Relaxed point defects in Cd2SbN3 (Cmc21)

Each is one defect in a periodic cell, named by the atoms that it adds and removes. Nearby atoms may have rearranged, and its site needn't be the most stable one. Unless it was free, the lattice is the bulk crystal's, which may come from another functional.

Sb in place of one Cd atom (Cd23N36Sb13, charge +2, atomic moments summing to 0.7 μB), loosely relaxed in r2SCAN+rVV10:
72
Lattice="-10.6889 0 0 -5.3445 9.3159 0 0 0 -11.2811" pbc="T T T"
Cd -8.918 8.316 -11.268
N -9.065 1.946 -9.258
N -5.368 2.268 -9.281
N -10.678 5.339 -9.279
N -5.31 8.448 -9.277
N -1.646 1.948 -9.095
N -6.984 5.06 -9.091
N -3.7 5.055 -9.065
N -12.306 8.175 -9.086
N -9.036 8.162 -9.041
Sb -10.728 1 -8.53
Cd -3.569 0.991 -8.455
Sb -5.344 4.153 -8.497
Sb -10.676 7.235 -8.504
Cd -7.123 7.192 -8.453
Cd -7.093 0.972 -8.438
Cd -12.484 4.083 -8.447
Cd -8.877 4.13 -8.439
Cd -14.197 7.184 -8.444
N -10.635 0.885 -6.512
N -5.357 3.976 -6.473
N -10.687 7.058 -6.477
N -6.989 1.154 -6.227
N -3.704 1.167 -6.221
N -12.325 4.242 -6.217
N -9.031 4.262 -6.229
N -14.357 7.371 -6.214
N -6.959 7.396 -6.224
Sb -5.347 2.099 -5.696
Sb -10.688 5.182 -5.7
Cd -3.56 5.219 -5.656
Cd -8.905 8.33 -5.664
Sb -5.308 8.31 -5.704
Cd -8.885 2.137 -5.624
Cd -1.782 2.105 -5.636
Cd -7.121 5.253 -5.634
Cd -12.447 8.323 -5.613
N -5.363 2.264 -3.659
N -10.672 5.346 -3.662
N -5.298 8.497 -3.662
N -1.641 1.944 -3.365
N -9.016 1.985 -3.362
N -6.973 5.095 -3.379
N -3.699 5.054 -3.414
N -9.032 8.16 -3.422
N -12.299 8.156 -3.348
Sb -10.663 1.048 -2.897
Cd -7.1 0.978 -2.881
Cd -3.586 0.985 -2.865
Cd -12.465 4.107 -2.864
Cd -8.882 4.141 -2.887
Sb -5.338 4.138 -2.878
Cd -14.237 7.192 -2.855
Sb -10.649 7.212 -2.869
Cd -7.091 7.251 -2.869
N -10.549 0.91 -0.78
N -5.369 3.971 -0.839
N -10.623 6.977 -0.833
N -3.832 1.116 -0.622
N -12.335 4.21 -0.61
N -14.37 7.356 -0.609
N -6.974 7.424 -0.617
N -7.146 1.246 -0.532
N -9.058 4.065 -0.52
Sb -8.937 2.086 -0.014
Sb -5.381 2.137 -0.013
Cd -1.903 2.088 -0.036
Sb -10.732 5.136 -0.008
Cd -3.559 5.21 -0.019
Cd -7.104 5.265 -0.036
Cd -12.439 8.259 -0.031
Sb -5.309 8.251 -0.015

One N vacancy (Cd48N71Sb24, charge +1), relaxed in r2SCAN+rVV10:
143
Lattice="-10.6889 6.2106 -5.6406 10.6889 6.2106 -5.6406 0 -12.4213 -5.6406" pbc="T T T"
N 0.032 -0.792 -14.924
N -1.522 1.945 -14.679
Sb 0.223 1.138 -14.201
Cd -1.749 -2.067 -14.116
Cd 1.759 -2.117 -14.109
N 0.031 0.862 -12.152
N -5.341 -2.256 -12.109
N 5.336 -2.255 -12.116
N 0 7.06 -12.108
N -3.705 -5.062 -11.865
N 3.712 -5.061 -11.855
N 6.992 -5.054 -11.868
N 1.645 -1.954 -11.871
N -1.625 -1.946 -11.871
N -3.691 1.155 -11.882
N 3.683 1.175 -11.898
N 1.626 4.231 -11.894
N -1.648 4.252 -11.864
N -6.986 -5.077 -11.805
Cd -8.895 -4.095 -11.461
Sb -5.331 -4.122 -11.322
Cd -1.77 -4.089 -11.3
Cd 1.786 -4.095 -11.29
Sb 5.352 -4.13 -11.316
Cd 8.906 -4.103 -11.264
Cd -7.104 -0.971 -11.325
Cd -3.545 -0.984 -11.306
Sb 0.012 -1.001 -11.345
Cd 3.556 -0.991 -11.286
Cd 7.116 -0.995 -11.294
Sb -5.327 2.085 -11.334
Cd -1.751 2.092 -11.317
Sb 5.338 2.092 -11.322
Cd -3.563 5.223 -11.288
Sb -0.016 5.183 -11.327
Cd 3.552 5.213 -11.274
Cd -1.783 8.332 -11.281
Cd 1.788 8.315 -11.292
Sb 0.01 11.395 -11.302
Cd 1.76 2.099 -11.239
N 0 -7.061 -9.279
N 5.385 -3.959 -9.284
N -5.342 -3.946 -9.288
N 0.013 -0.841 -9.304
N -5.335 2.254 -9.298
N 5.33 2.252 -9.295
N 0.014 5.359 -9.299
N -6.997 -7.372 -9.063
N -3.717 -7.36 -9.051
N -1.63 -4.248 -9.052
N -6.97 -1.168 -9.08
N -3.7 -1.148 -9.059
N 3.717 -1.148 -9.052
N 6.993 -1.147 -9.051
N -1.623 1.957 -9.062
N 3.709 -7.355 -9.024
N 6.996 -7.351 -9.05
N 1.647 -4.256 -9.044
N 1.65 1.958 -9.015
N -6.977 5.058 -9.035
N -3.695 5.065 -9.043
N 3.699 5.057 -9.042
N 6.978 5.053 -9.043
N -1.623 8.191 -9.037
N 1.648 8.162 -9.05
Sb -5.346 -8.304 -8.507
Cd -1.79 -8.323 -8.478
Cd 1.785 -8.299 -8.46
Sb 5.359 -8.28 -8.504
Cd -3.529 -5.222 -8.472
Sb 0.007 -5.181 -8.503
Cd 3.584 -5.198 -8.478
Cd 7.219 -5.206 -8.48
Sb -5.326 -2.074 -8.495
Cd -1.763 -2.098 -8.483
Cd 1.788 -2.106 -8.478
Sb 5.355 -2.08 -8.505
Cd 8.893 -2.138 -8.465
Cd -8.895 -1.944 -8.451
Cd -7.113 1.008 -8.486
Cd -3.543 1.002 -8.48
Sb 0.006 1.023 -8.494
Cd 7.12 0.993 -8.465
Sb -5.332 4.129 -8.507
Cd -1.772 4.097 -8.471
Sb 5.338 4.129 -8.495
Cd -3.539 7.212 -8.475
Sb 0.007 7.237 -8.504
Cd 3.562 7.201 -8.457
Cd -6.958 -5.279 -8.449
Cd 3.565 0.987 -8.441
Cd 1.783 4.101 -8.442
N 0.005 -5.363 -6.467
N -5.351 -2.243 -6.466
N 5.349 -2.249 -6.472
N 0.005 0.85 -6.459
N -5.335 3.945 -6.474
N 5.341 3.956 -6.462
N 0.005 7.058 -6.47
N -1.647 -8.17 -6.233
N 1.638 -8.167 -6.164
N -3.722 -5.058 -6.233
N 3.714 -5.046 -6.232
N -1.637 -1.958 -6.236
N 1.642 -1.955 -6.231
N -6.981 1.138 -6.242
N -3.701 1.144 -6.234
N 3.706 1.149 -6.202
N 6.986 1.158 -6.222
N -9.056 4.245 -6.241
N -1.633 4.254 -6.224
N 1.643 4.25 -6.203
N 9.057 4.268 -6.219
Sb -0.025 -7.23 -5.678
Cd -1.791 -4.098 -5.656
Cd 1.788 -4.096 -5.655
Sb 0.001 -1.03 -5.685
Sb -5.342 2.069 -5.691
Cd -1.782 2.109 -5.651
Sb 5.346 2.081 -5.67
Cd -7.128 5.166 -5.673
Cd -3.556 5.209 -5.655
Sb 0.003 5.185 -5.675
Cd 7.127 5.22 -5.653
Cd -3.552 -0.993 -5.643
Cd 3.563 -1 -5.643
Cd 1.786 2.109 -5.619
Cd 3.562 5.218 -5.633
N -5.352 2.251 -3.657
N -0.013 -7.06 -3.645
N 0.002 -0.852 -3.65
N 5.35 2.258 -3.633
N -1.65 -4.251 -3.411
N 1.636 -4.271 -3.411
N -1.641 1.951 -3.403
N 1.648 1.961 -3.355
Sb -0.014 -5.171 -2.856
Sb -0.004 1.019 -2.862
Cd -1.784 -2.105 -2.821
Cd 1.784 -2.12 -2.84
Cd -3.564 0.989 -2.828
Cd 3.581 0.985 -2.819
N 0.012 0.853 -0.818
